Relaxed structures from a DFT study of interstitial O in a stack of monoclinic ZrO2(010) between TiN(001) electrodes with 5.5 more O per nm²

They can include metastable forms and reference structures, such as a clean host or a free molecule. Learned potentials proposed many of the starting structures, and made any amorphous part.

A periodic cell (N60O125Ti60Zr56), relaxed in r2SCAN:
301
Lattice="10.6607 0 0 3.6445 10.1684 0 0.5174 -0.2549 30.6042" pbc="T T T"
N 4.864 1.339 0.137
N 11.276 2.277 0.111
N 7.242 3.057 0.141
N 11.984 6.419 0.138
Ti 9.896 6.68 0.054
N 6.153 9.863 0.1
N 8.958 0.431 0.19
N 3.077 3.925 0.186
N 9.592 4.716 0.247
N 5.438 5.646 0.175
N 7.871 7.26 0.215
N 3.708 8.157 0.185
N 10.256 8.96 0.219
Ti 11.354 2.178 2.12
N 8.179 9.409 2.147
N 0.393 0.106 2.21
Ti 9.013 0.518 2.189
N 6.91 0.948 2.176
Ti 4.823 1.375 2.163
N 2.763 1.79 2.186
N 9.293 2.617 2.183
Ti 7.233 3.047 2.201
N 5.147 3.493 2.155
Ti 3.068 3.86 2.207
N 11.683 4.32 2.167
Ti 9.62 4.694 2.237
N 7.529 5.169 2.213
Ti 5.454 5.608 2.228
N 3.398 6.047 2.173
Ti 11.998 6.444 2.227
N 9.936 6.841 2.21
N 5.791 7.742 2.178
Ti 3.714 8.216 2.194
N 12.312 8.559 2.192
Ti 6.082 9.904 2.169
Ti 7.868 7.273 2.258
Ti 10.262 9.002 2.254
N 8.978 0.532 4.327
Ti 6.923 0.956 4.307
N 4.839 1.37 4.287
Ti 2.761 1.788 4.316
N 11.372 2.214 4.31
Ti 9.311 2.636 4.321
N 7.23 3.067 4.309
Ti 5.141 3.495 4.302
N 3.089 3.907 4.326
Ti 11.709 4.312 4.299
N 9.622 4.744 4.348
Ti 7.543 5.174 4.328
N 5.47 5.612 4.325
Ti 3.387 6.043 4.285
Ti 9.943 6.844 4.332
N 7.861 7.295 4.338
Ti 5.777 7.727 4.3
N 3.714 8.163 4.337
N 10.239 8.993 4.324
Ti 8.172 9.425 4.266
N 6.098 9.848 4.29
Ti 0.379 0.124 4.367
N 11.998 6.447 4.353
Ti 12.312 8.577 4.358
Ti 8.97 0.604 6.428
N 6.906 0.968 6.428
Ti 4.835 1.342 6.402
N 2.784 1.773 6.402
N 9.314 2.653 6.45
Ti 7.25 3.074 6.408
N 5.167 3.488 6.435
N 7.562 5.185 6.413
N 3.402 6.035 6.386
Ti 7.854 7.319 6.422
Ti 10.197 9.029 6.389
N 8.16 9.423 6.394
Ti 6.117 9.839 6.412
N 0.372 0.119 6.485
Ti 11.38 2.257 6.474
Ti 3.081 3.941 6.478
N 11.707 4.341 6.49
Ti 9.654 4.72 6.482
Ti 5.431 5.641 6.476
Ti 12.042 6.419 6.545
N 9.938 6.863 6.484
N 5.774 7.732 6.459
Ti 3.71 8.113 6.475
N 12.289 8.622 6.482
N 4.861 1.389 8.368
N 3.16 3.704 8.442
N 5.591 5.545 8.378
N 10.174 9.039 8.437
N 6.065 9.819 8.391
N 11.448 2.168 8.465
N 7.227 3.084 8.47
N 9.578 4.743 8.473
N 11.992 6.667 8.499
N 7.889 7.321 8.481
N 3.707 8.237 8.542
N 8.95 0.634 8.564
Ti 5.173 3.505 8.633
Ti 12.116 8.742 8.633
Ti 0.361 0.17 8.658
Ti 7.488 5.219 8.74
Ti 9.961 6.722 8.731
Ti 5.814 7.83 8.735
Ti 6.859 1.025 8.762
Ti 2.944 1.598 8.965
Ti 9.239 2.705 9.102
Ti 11.977 4.008 9.138
Ti 8.287 9.296 9.063
Ti 3.145 6.608 9.714
O 3.643 0.455 10.321
O 6.542 0.895 10.504
O 5.103 3.255 10.527
O 10.626 3.498 10.525
O 2.097 5.221 10.522
O 7.489 5.22 10.532
O 10.152 6.26 10.547
O 6.06 8.087 10.515
O 11.013 0.464 10.601
O 2.371 2.652 10.582
O 4.584 5.781 10.646
O 11.77 8.755 10.573
O 8.872 8.629 10.747
O 8.397 2.699 10.824
O 3.295 7.759 11.094
Zr 3.603 4.268 11.609
Zr 9.088 4.622 11.583
Zr 13.289 9.572 11.746
Zr 6.447 2.357 11.916
Zr 11.531 2.16 11.998
Zr 10.505 7.631 12.014
Zr 7.735 9.749 12.003
Zr 5.165 7.181 12.118
O 4.776 1.235 12.822
O 9.044 6.285 12.848
O 10.02 1.052 12.951
O 3.677 5.979 13.023
O 2.12 0.885 13.139
O 2.257 3.48 13.1
O 4.995 3.606 13.145
O 10.314 3.568 13.126
O 7.683 3.686 13.107
O 6.637 8.529 13.185
O 4.027 8.669 13.198
O 12.006 8.719 13.174
O 9.317 8.819 13.273
O 7.298 1.125 13.375
O 6.336 6.121 13.433
O 11.589 6.236 13.363
Zr 3.57 2.213 14.198
Zr 8.869 2.256 14.192
Zr 13.26 7.238 14.181
Zr 7.974 7.254 14.256
Zr 6.205 4.49 14.636
Zr 11.52 4.55 14.612
Zr 5.332 9.574 14.653
Zr 10.697 9.667 14.696
O 3.423 0.498 15.325
O 8.735 0.565 15.421
O 2.483 5.622 15.437
O 7.873 5.605 15.428
O 2.111 3.116 15.72
O 4.765 3.125 15.698
O 10.113 3.166 15.689
O 3.896 8.212 15.707
O 9.227 8.221 15.747
O 7.445 3.115 15.758
O 6.549 8.227 15.78
O 11.89 8.243 15.771
O 0.754 0.56 16.024
O 6.058 0.562 16.085
O 5.221 5.604 16.077
O 10.542 5.634 16.053
Zr 3.528 4.522 16.8
Zr 8.875 4.52 16.822
Zr 8.007 9.605 16.822
Zr 13.35 9.601 16.802
Zr 11.498 2.255 17.232
Zr 5.295 7.312 17.249
Zr 10.633 7.334 17.245
Zr 6.161 2.259 17.259
O 4.431 1.173 17.952
O 9.789 1.169 17.956
O 3.584 6.242 17.959
O 8.927 6.245 17.971
O 2.265 3.636 18.286
O 7.602 3.638 18.311
O 6.75 8.718 18.305
O 12.082 8.728 18.3
O 4.934 3.643 18.36
O 10.275 3.641 18.351
O 4.087 8.724 18.357
O 9.413 8.731 18.368
O 1.78 1.164 18.68
O 7.105 1.172 18.702
O 6.254 6.248 18.71
O 11.586 6.255 18.704
Zr 8.84 2.245 19.405
Zr 3.496 2.252 19.408
Zr 7.98 7.332 19.416
Zr 13.312 7.338 19.41
Zr 11.541 4.54 19.844
Zr 5.359 9.618 19.847
Zr 10.691 9.618 19.85
Zr 6.215 4.534 19.856
O 3.44 0.532 20.553
O 8.769 0.537 20.559
O 2.611 5.613 20.553
O 7.939 5.612 20.56
O 4.776 3.143 20.896
O 10.101 3.151 20.887
O 3.927 8.23 20.897
O 9.256 8.227 20.901
O 2.113 3.15 20.957
O 7.447 3.152 20.988
O 6.588 8.228 20.961
O 11.923 8.229 20.955
O 0.76 0.547 21.282
O 6.114 0.53 21.308
O 5.282 5.612 21.32
O 10.604 5.616 21.311
Zr 3.559 4.539 22.014
Zr 8.887 4.537 22.027
Zr 8.025 9.62 22.01
Zr 13.368 9.631 22.004
Zr 6.174 2.268 22.449
Zr 11.498 2.281 22.44
Zr 10.65 7.344 22.439
Zr 5.328 7.337 22.461
O 4.48 1.159 23.166
O 9.796 1.172 23.205
O 3.608 6.254 23.171
O 8.929 6.267 23.164
O 2.295 3.671 23.507
O 10.302 3.67 23.546
O 4.078 8.725 23.539
O 6.749 8.724 23.494
O 9.417 8.729 23.55
O 12.079 8.749 23.48
O 4.97 3.647 23.567
O 7.645 3.662 23.561
O 1.824 1.181 23.811
O 7.153 1.216 23.888
O 6.261 6.246 23.931
O 11.628 6.264 23.883
Zr 3.516 2.257 24.593
Zr 8.885 2.288 24.65
Zr 7.961 7.326 24.613
Zr 13.299 7.336 24.597
Zr 5.304 9.685 25.019
Zr 10.664 9.673 24.976
Zr 6.268 4.521 25.107
Zr 11.598 4.579 25.078
O 3.324 0.57 25.758
O 7.911 5.679 25.835
O 8.623 0.668 25.893
O 2.61 5.652 25.889
O 2.19 3.139 26.142
O 4.827 3.099 26.089
O 10.213 3.242 26.06
O 9.183 8.242 26.105
O 3.837 8.27 26.063
O 11.886 8.352 26.089
O 6.483 8.295 26.172
O 5.864 0.493 26.342
O 11.237 0.649 26.306
O 7.522 3.205 26.319
O 10.561 5.807 26.401
O 5.197 5.582 26.468
Zr 7.876 9.597 27.225
Zr 13.312 9.66 27.24
Zr 3.615 4.402 27.274
Zr 9.075 4.647 27.261
Zr 5.122 7.318 27.526
Zr 6.212 2.07 27.55
Zr 11.56 2.238 27.628
Zr 10.591 7.62 27.584
O 4.429 1.105 28.376
O 4.21 8.92 28.463
O 10.038 3.311 28.586
O 2.064 3.785 28.626
O 12.269 8.371 28.636
O 2.086 0.806 28.662
O 7.456 0.946 28.685
O 10.216 0.974 28.69
O 5.3 3.491 28.7
O 3.911 5.982 28.666
O 9.179 8.787 28.67
O 7.779 4.866 28.758
O 10.172 6.152 28.821
O 6.603 7.669 28.768
Ti 0.775 -0.111 29.946
Ti 3.378 1.242 30.035
Ti 9.815 2.41 30.256
Ti 7.417 0.775 30.485
Ti 12.323 4.028 30.504
Ti 7.988 4.907 30.512
Ti 12.699 8.316 30.526
Ti 5.55 3.345 30.565
Ti 3.918 5.906 30.572
Ti 6.388 7.477 30.598
Ti 8.84 9.04 30.576

A periodic cell (N60O124Ti60Zr56), relaxed in r2SCAN:
300
Lattice="10.6607 0 0 3.6445 10.1684 0 0.5174 -0.2549 30.6042" pbc="T T T"
Ti 5.866 7.745 0.001
N 4.854 1.353 0.144
N 11.268 2.286 0.117
N 7.232 3.07 0.149
N 11.973 6.432 0.139
Ti 9.888 6.687 0.063
N 6.144 9.877 0.109
N 8.95 0.447 0.198
N 3.07 3.937 0.193
N 5.432 5.66 0.179
N 7.862 7.274 0.221
N 3.701 8.173 0.188
N 10.248 8.975 0.225
N 9.586 4.725 0.252
Ti 11.346 2.188 2.121
N 0.384 0.124 2.224
Ti 9.002 0.532 2.197
N 6.902 0.962 2.185
Ti 4.816 1.392 2.177
N 2.752 1.806 2.193
N 9.283 2.628 2.193
Ti 7.22 3.063 2.208
N 5.138 3.508 2.16
Ti 3.061 3.866 2.213
N 11.675 4.328 2.167
Ti 9.6 4.709 2.247
N 7.52 5.181 2.214
Ti 5.449 5.623 2.243
N 3.39 6.064 2.17
Ti 11.99 6.458 2.239
N 9.925 6.856 2.209
N 5.783 7.76 2.18
Ti 3.706 8.242 2.195
N 12.305 8.575 2.192
N 8.171 9.426 2.154
Ti 6.077 9.924 2.181
Ti 7.861 7.287 2.264
Ti 10.25 9.016 2.26
N 8.966 0.547 4.33
Ti 6.916 0.976 4.318
N 4.829 1.388 4.298
Ti 2.752 1.813 4.325
N 11.361 2.234 4.321
Ti 9.301 2.648 4.331
N 7.221 3.079 4.318
Ti 5.132 3.506 4.311
N 3.078 3.927 4.329
Ti 11.694 4.323 4.297
N 9.609 4.755 4.348
Ti 7.526 5.18 4.333
N 5.46 5.634 4.326
Ti 3.39 6.054 4.279
N 11.989 6.454 4.332
Ti 9.923 6.859 4.331
N 7.85 7.314 4.335
Ti 5.775 7.759 4.304
N 3.709 8.175 4.322
N 10.231 9.007 4.326
Ti 8.168 9.45 4.273
N 6.095 9.871 4.298
Ti 0.37 0.144 4.39
Ti 12.301 8.588 4.36
Ti 8.949 0.611 6.437
Ti 4.833 1.379 6.411
N 2.774 1.815 6.434
Ti 7.232 3.089 6.429
N 7.527 5.209 6.449
Ti 5.421 5.673 6.43
N 3.393 6.054 6.395
Ti 12.024 6.412 6.448
Ti 7.84 7.336 6.401
N 5.777 7.765 6.449
Ti 3.719 8.116 6.447
Ti 10.189 9.035 6.395
N 8.159 9.444 6.432
Ti 6.124 9.875 6.417
N 0.361 0.135 6.5
N 6.9 0.977 6.451
Ti 11.376 2.29 6.514
N 9.301 2.659 6.463
N 5.153 3.522 6.457
Ti 3.075 3.956 6.477
N 11.687 4.35 6.485
Ti 9.623 4.728 6.465
N 9.92 6.872 6.487
N 12.288 8.594 6.483
N 4.851 1.443 8.377
N 5.457 5.708 8.435
N 10.201 9.014 8.415
N 6.049 9.882 8.396
Ti 0.327 0.19 8.524
N 11.432 2.183 8.494
N 7.219 3.095 8.47
N 3.136 3.893 8.48
N 9.57 4.741 8.459
N 12.013 6.497 8.466
N 7.883 7.332 8.47
N 3.723 8.199 8.502
N 8.961 0.603 8.565
Ti 5.146 3.496 8.636
Ti 12.182 8.568 8.568
Ti 6.91 1.006 8.734
Ti 7.451 5.247 8.716
Ti 9.894 6.786 8.696
Ti 5.842 7.848 8.723
Ti 2.92 1.626 8.977
Ti 8.3 9.324 8.978
Ti 9.289 2.741 9.07
Ti 11.882 4.429 9.07
Ti 3.48 6.291 9.314
O 3.692 0.418 10.29
O 6.568 0.849 10.491
O 5.146 3.227 10.531
O 10.701 3.618 10.51
O 2.185 5.25 10.501
O 7.505 5.226 10.51
O 10.137 6.198 10.518
O 6.141 8.121 10.521
O 11.752 8.561 10.523
O 2.552 2.569 10.724
O 8.942 8.562 10.69
O 8.437 2.698 10.799
O 4.722 5.698 10.754
O 10.841 0.589 10.86
O 3.431 7.664 10.908
Zr 3.633 4.281 11.641
Zr 9.066 4.584 11.556
Zr 13.307 9.265 11.577
Zr 11.647 2.193 11.848
Zr 6.443 2.309 11.873
Zr 7.83 9.647 11.915
Zr 10.526 7.526 11.979
Zr 5.183 7.196 12.072
O 4.766 1.16 12.839
O 9.053 6.205 12.87
O 10.263 3.228 13.132
O 2.268 3.543 13.144
O 7.63 3.682 13.099
O 3.703 5.991 13.065
O 12.043 8.637 13.122
O 4.99 3.551 13.159
O 6.667 8.577 13.187
O 4.011 8.684 13.176
O 9.373 8.752 13.248
O 1.861 0.981 13.314
O 7.47 1.067 13.268
O 6.338 6.148 13.443
O 11.59 6.148 13.361
Zr 3.548 2.189 14.201
Zr 13.273 7.197 14.195
Zr 8.732 2.35 14.322
Zr 7.989 7.24 14.253
Zr 6.156 4.521 14.612
Zr 11.528 4.488 14.607
Zr 10.736 9.634 14.634
Zr 5.341 9.547 14.663
O 3.452 0.462 15.308
O 8.881 0.521 15.258
O 7.869 5.579 15.421
O 2.451 5.585 15.458
O 2.1 3.08 15.742
O 4.744 3.114 15.7
O 7.426 3.107 15.741
O 10.099 3.181 15.722
O 3.903 8.185 15.701
O 9.245 8.212 15.733
O 6.574 8.189 15.788
O 11.895 8.261 15.758
O 0.806 0.507 16.103
O 6.139 0.551 16.054
O 5.205 5.597 16.081
O 10.548 5.634 16.058
Zr 3.517 4.505 16.818
Zr 8.027 9.582 16.811
Zr 13.369 9.591 16.804
Zr 8.885 4.561 16.856
Zr 11.494 2.24 17.248
Zr 10.648 7.336 17.242
Zr 6.138 2.24 17.27
Zr 5.299 7.306 17.258
O 4.423 1.166 17.925
O 9.737 1.18 17.91
O 3.585 6.236 17.967
O 8.933 6.263 17.976
O 2.258 3.629 18.298
O 7.588 3.633 18.294
O 6.754 8.722 18.301
O 12.089 8.723 18.29
O 4.925 3.631 18.369
O 10.266 3.638 18.371
O 4.086 8.722 18.355
O 9.421 8.735 18.364
O 1.756 1.171 18.718
O 7.081 1.176 18.718
O 6.258 6.245 18.711
O 11.583 6.253 18.709
Zr 3.491 2.245 19.423
Zr 8.829 2.251 19.413
Zr 7.977 7.343 19.433
Zr 13.311 7.332 19.419
Zr 6.211 4.533 19.864
Zr 11.54 4.537 19.859
Zr 5.358 9.612 19.859
Zr 10.692 9.615 19.858
O 3.455 0.519 20.543
O 8.785 0.529 20.539
O 2.61 5.609 20.558
O 7.943 5.607 20.553
O 4.775 3.139 20.9
O 10.098 3.147 20.895
O 3.928 8.227 20.897
O 9.257 8.228 20.902
O 2.116 3.144 20.963
O 7.446 3.15 20.983
O 6.59 8.222 20.963
O 11.923 8.227 20.957
O 0.772 0.538 21.3
O 6.128 0.524 21.322
O 5.284 5.61 21.324
O 10.605 5.615 21.319
Zr 3.558 4.536 22.028
Zr 8.887 4.538 22.038
Zr 8.029 9.619 22.026
Zr 13.368 9.631 22.015
Zr 6.173 2.269 22.46
Zr 11.494 2.281 22.453
Zr 5.326 7.335 22.474
Zr 10.651 7.344 22.452
O 4.472 1.165 23.162
O 9.785 1.176 23.202
O 3.605 6.256 23.173
O 8.924 6.272 23.164
O 2.291 3.672 23.512
O 4.075 8.725 23.543
O 6.746 8.725 23.494
O 12.077 8.75 23.482
O 4.966 3.648 23.571
O 7.64 3.663 23.558
O 10.297 3.673 23.552
O 9.414 8.731 23.555
O 1.817 1.184 23.823
O 7.143 1.221 23.899
O 6.257 6.247 23.936
O 11.624 6.265 23.889
Zr 3.511 2.258 24.608
Zr 7.956 7.328 24.626
Zr 13.295 7.337 24.61
Zr 8.879 2.293 24.663
Zr 5.299 9.688 25.032
Zr 10.659 9.676 24.991
Zr 6.263 4.522 25.121
Zr 11.595 4.582 25.094
O 3.326 0.567 25.76
O 7.911 5.677 25.835
O 8.624 0.667 25.892
O 2.609 5.654 25.892
O 2.188 3.14 26.148
O 4.823 3.101 26.094
O 10.208 3.246 26.067
O 9.18 8.243 26.111
O 3.835 8.272 26.068
O 11.883 8.352 26.092
O 6.481 8.293 26.172
O 11.237 0.654 26.312
O 7.516 3.203 26.32
O 5.864 0.493 26.354
O 10.562 5.811 26.408
O 5.196 5.585 26.474
Zr 7.869 9.593 27.244
Zr 3.615 4.403 27.294
Zr 9.076 4.655 27.278
Zr 13.311 9.664 27.252
Zr 5.118 7.322 27.539
Zr 6.203 2.073 27.565
Zr 11.557 2.243 27.643
Zr 10.588 7.629 27.6
O 4.423 1.109 28.379
O 4.21 8.928 28.465
O 10.03 3.317 28.593
O 2.057 3.793 28.631
O 12.265 8.381 28.642
O 2.08 0.814 28.669
O 7.453 0.957 28.693
O 10.209 0.979 28.695
O 5.285 3.501 28.702
O 3.906 5.989 28.671
O 9.178 8.795 28.675
O 7.768 4.872 28.761
O 10.157 6.157 28.823
O 6.603 7.692 28.769
Ti 0.765 -0.102 29.958
Ti 3.369 1.251 30.047
Ti 9.806 2.423 30.27
Ti 7.41 0.789 30.496
Ti 12.313 4.046 30.519
Ti 7.974 4.92 30.519
Ti 12.689 8.327 30.542
Ti 5.541 3.358 30.575
Ti 3.911 5.919 30.588
Ti 8.833 9.056 30.595

A periodic cell (N60O125Ti60Zr56), relaxed in HSE06:
301
Lattice="10.6607 0 0 3.6445 10.1684 0 0.5174 -0.2549 30.6042" pbc="T T T"
Ti 5.853 7.701 0.032
N 11.212 2.317 0.147
Ti 9.892 6.677 0.077
N 6.17 9.856 0.101
N 8.947 0.435 0.197
N 4.868 1.321 0.161
N 7.242 3.053 0.176
N 3.066 3.954 0.208
N 5.424 5.644 0.188
N 11.979 6.42 0.168
N 7.876 7.249 0.231
N 3.695 8.164 0.207
N 10.25 8.957 0.227
N 9.568 4.72 0.269
Ti 11.333 2.184 2.131
N 8.166 9.414 2.144
N 0.392 0.099 2.223
Ti 9.005 0.543 2.214
N 6.896 0.959 2.184
Ti 4.82 1.36 2.16
N 2.758 1.783 2.195
N 9.272 2.633 2.203
Ti 7.223 3.031 2.21
N 5.138 3.491 2.162
N 11.666 4.337 2.174
N 7.521 5.162 2.227
N 3.381 6.072 2.178
Ti 11.997 6.437 2.242
N 9.938 6.832 2.224
N 5.774 7.752 2.181
Ti 3.711 8.257 2.185
N 12.312 8.55 2.195
Ti 6.094 9.92 2.196
Ti 3.045 3.841 2.253
Ti 9.617 4.659 2.258
Ti 5.431 5.621 2.267
Ti 7.865 7.276 2.292
Ti 10.24 9.026 2.286
N 8.966 0.531 4.313
Ti 6.939 0.924 4.323
N 4.833 1.367 4.287
Ti 2.741 1.827 4.318
N 11.369 2.21 4.314
Ti 9.318 2.594 4.341
N 7.222 3.069 4.312
Ti 5.111 3.54 4.295
N 3.085 3.909 4.34
Ti 11.727 4.277 4.306
N 9.611 4.755 4.346
Ti 7.513 5.219 4.317
N 5.461 5.611 4.347
Ti 3.394 6.004 4.274
N 11.986 6.454 4.35
Ti 9.92 6.879 4.328
N 7.854 7.294 4.349
Ti 5.78 7.673 4.283
N 3.704 8.167 4.343
N 10.236 8.989 4.326
Ti 8.197 9.379 4.269
N 6.092 9.847 4.285
Ti 0.345 0.165 4.378
Ti 12.283 8.622 4.357
Ti 8.983 0.615 6.382
N 6.893 0.981 6.421
Ti 4.82 1.32 6.396
N 2.79 1.754 6.39
Ti 7.241 3.091 6.396
N 5.176 3.465 6.425
Ti 3.067 3.936 6.444
N 7.558 5.167 6.398
N 3.389 6.048 6.386
Ti 7.837 7.325 6.407
Ti 10.176 9.021 6.356
N 8.148 9.434 6.392
Ti 6.11 9.833 6.379
N 0.366 0.12 6.481
Ti 11.384 2.279 6.452
N 9.302 2.669 6.458
N 11.694 4.348 6.477
Ti 9.661 4.725 6.473
Ti 5.423 5.646 6.465
Ti 12.037 6.407 6.541
N 9.936 6.86 6.468
N 5.756 7.735 6.454
Ti 3.712 8.072 6.474
N 12.289 8.629 6.474
N 4.854 1.374 8.356
N 7.216 3.098 8.448
N 3.173 3.658 8.43
N 5.591 5.508 8.358
N 10.175 9.043 8.424
N 6.069 9.805 8.373
N 11.464 2.141 8.451
N 9.539 4.787 8.452
N 11.966 6.709 8.481
N 7.877 7.338 8.463
N 3.715 8.226 8.528
Ti 0.309 0.206 8.636
N 8.944 0.649 8.561
Ti 5.167 3.496 8.618
Ti 12.095 8.771 8.6
Ti 6.873 1.03 8.742
Ti 7.472 5.223 8.723
Ti 9.982 6.687 8.728
Ti 5.803 7.884 8.728
Ti 2.974 1.544 8.941
Ti 8.326 9.284 9.043
Ti 9.192 2.699 9.072
Ti 12.055 3.889 9.186
Ti 3.125 6.639 9.737
O 3.649 0.429 10.31
O 6.545 0.921 10.483
O 5.099 3.277 10.52
O 10.62 3.486 10.528
O 2.12 5.22 10.497
O 7.513 5.239 10.502
O 10.163 6.26 10.545
O 6.044 8.079 10.498
O 10.989 0.466 10.589
O 2.359 2.649 10.557
O 4.564 5.812 10.631
O 11.792 8.754 10.56
O 8.896 8.632 10.733
O 8.372 2.736 10.793
O 3.308 7.776 11.102
Zr 3.616 4.289 11.609
Zr 9.088 4.621 11.564
Zr 13.288 9.575 11.741
Zr 6.443 2.358 11.9
Zr 11.515 2.166 11.995
Zr 10.509 7.628 12.007
Zr 7.767 9.74 11.985
Zr 5.163 7.198 12.118
O 4.754 1.241 12.802
O 9.046 6.295 12.834
O 9.988 1.076 12.917
O 3.684 5.996 13.012
O 2.265 3.483 13.08
O 4.996 3.61 13.142
O 10.317 3.572 13.131
O 7.681 3.682 13.095
O 2.083 0.914 13.178
O 6.648 8.546 13.17
O 4.032 8.673 13.207
O 12.006 8.715 13.167
O 9.33 8.816 13.265
O 7.283 1.14 13.384
O 6.334 6.138 13.439
O 11.597 6.242 13.377
Zr 3.563 2.214 14.189
Zr 8.86 2.262 14.188
Zr 13.26 7.238 14.184
Zr 7.976 7.252 14.246
Zr 6.207 4.498 14.629
Zr 11.523 4.554 14.613
Zr 5.342 9.582 14.657
Zr 10.705 9.674 14.691
O 3.428 0.502 15.325
O 8.74 0.564 15.41
O 2.49 5.62 15.43
O 7.88 5.604 15.414
O 2.105 3.127 15.716
O 4.76 3.134 15.691
O 10.106 3.173 15.688
O 3.897 8.22 15.712
O 9.228 8.228 15.742
O 7.438 3.129 15.755
O 6.551 8.235 15.777
O 11.89 8.255 15.772
O 0.755 0.557 16.03
O 6.064 0.558 16.087
O 5.224 5.603 16.078
O 10.545 5.632 16.057
Zr 3.535 4.525 16.797
Zr 8.88 4.526 16.818
Zr 8.017 9.608 16.817
Zr 13.356 9.607 16.799
Zr 11.501 2.251 17.23
Zr 5.299 7.31 17.248
Zr 10.637 7.332 17.243
Zr 6.163 2.255 17.257
O 4.446 1.17 17.955
O 9.801 1.168 17.957
O 3.599 6.239 17.962
O 8.939 6.245 17.971
O 2.277 3.626 18.282
O 7.614 3.628 18.309
O 10.285 3.632 18.349
O 6.763 8.709 18.303
O 12.096 8.718 18.298
O 4.946 3.631 18.36
O 4.099 8.712 18.359
O 9.426 8.721 18.367
O 1.793 1.163 18.676
O 7.119 1.17 18.696
O 6.268 6.247 18.706
O 11.6 6.253 18.698
Zr 3.499 2.246 19.405
Zr 8.843 2.239 19.401
Zr 7.984 7.327 19.413
Zr 13.316 7.333 19.406
Zr 11.547 4.543 19.842
Zr 5.368 9.62 19.845
Zr 10.698 9.622 19.848
Zr 6.22 4.538 19.856
O 3.437 0.532 20.555
O 8.766 0.536 20.56
O 2.604 5.615 20.558
O 7.933 5.612 20.564
O 4.773 3.154 20.896
O 10.099 3.158 20.884
O 3.927 8.238 20.896
O 9.256 8.234 20.898
O 2.11 3.159 20.954
O 7.442 3.161 20.989
O 6.588 8.238 20.963
O 11.922 8.237 20.953
O 0.759 0.546 21.276
O 6.107 0.533 21.298
O 5.276 5.614 21.314
O 10.598 5.614 21.303
Zr 3.562 4.542 22.011
Zr 8.892 4.532 22.022
Zr 8.035 9.623 22.008
Zr 13.379 9.633 22
Zr 11.503 2.274 22.439
Zr 10.658 7.336 22.434
Zr 6.174 2.261 22.451
Zr 5.334 7.333 22.462
O 4.487 1.16 23.165
O 9.809 1.171 23.198
O 3.622 6.251 23.173
O 8.946 6.258 23.163
O 2.302 3.662 23.504
O 10.309 3.657 23.542
O 4.098 8.716 23.54
O 6.771 8.704 23.498
O 9.438 8.718 23.538
O 12.1 8.732 23.477
O 4.978 3.634 23.572
O 7.651 3.65 23.562
O 1.83 1.178 23.814
O 7.167 1.204 23.874
O 6.275 6.241 23.928
O 11.635 6.263 23.887
Zr 3.513 2.257 24.592
Zr 8.886 2.276 24.639
Zr 7.976 7.305 24.602
Zr 13.31 7.325 24.596
Zr 5.326 9.682 25.025
Zr 10.695 9.662 24.966
Zr 6.266 4.524 25.113
Zr 11.591 4.58 25.083
O 3.338 0.57 25.748
O 7.909 5.669 25.833
O 8.647 0.651 25.872
O 2.6 5.649 25.887
O 2.178 3.148 26.147
O 4.808 3.109 26.099
O 10.197 3.235 26.055
O 9.224 8.23 26.08
O 3.855 8.263 26.06
O 11.905 8.347 26.094
O 6.509 8.302 26.197
O 5.896 0.492 26.33
O 11.265 0.635 26.317
O 7.504 3.202 26.328
O 10.552 5.78 26.423
O 5.194 5.579 26.474
Zr 7.945 9.582 27.171
Zr 13.338 9.645 27.224
Zr 3.602 4.418 27.284
Zr 9.061 4.621 27.262
Zr 5.129 7.308 27.545
Zr 6.176 2.079 27.559
Zr 11.563 2.237 27.635
Zr 10.615 7.605 27.597
O 4.435 1.037 28.381
O 4.225 8.929 28.466
O 10.056 3.313 28.594
O 2.065 3.788 28.638
O 12.273 8.394 28.643
O 2.055 0.868 28.722
O 7.414 0.998 28.718
O 10.205 0.965 28.676
O 5.27 3.466 28.722
O 3.911 5.983 28.675
O 9.174 8.738 28.655
O 7.826 4.851 28.795
O 6.563 7.599 28.818
O 10.233 6.169 28.856
Ti 0.724 -0.079 29.916
Ti 3.425 1.162 30.044
Ti 9.812 2.474 30.277
Ti 7.405 0.799 30.496
Ti 12.349 4.034 30.51
Ti 12.672 8.331 30.55
Ti 5.518 3.404 30.596
Ti 7.978 4.926 30.551
Ti 3.908 5.917 30.598
Ti 8.848 8.975 30.58
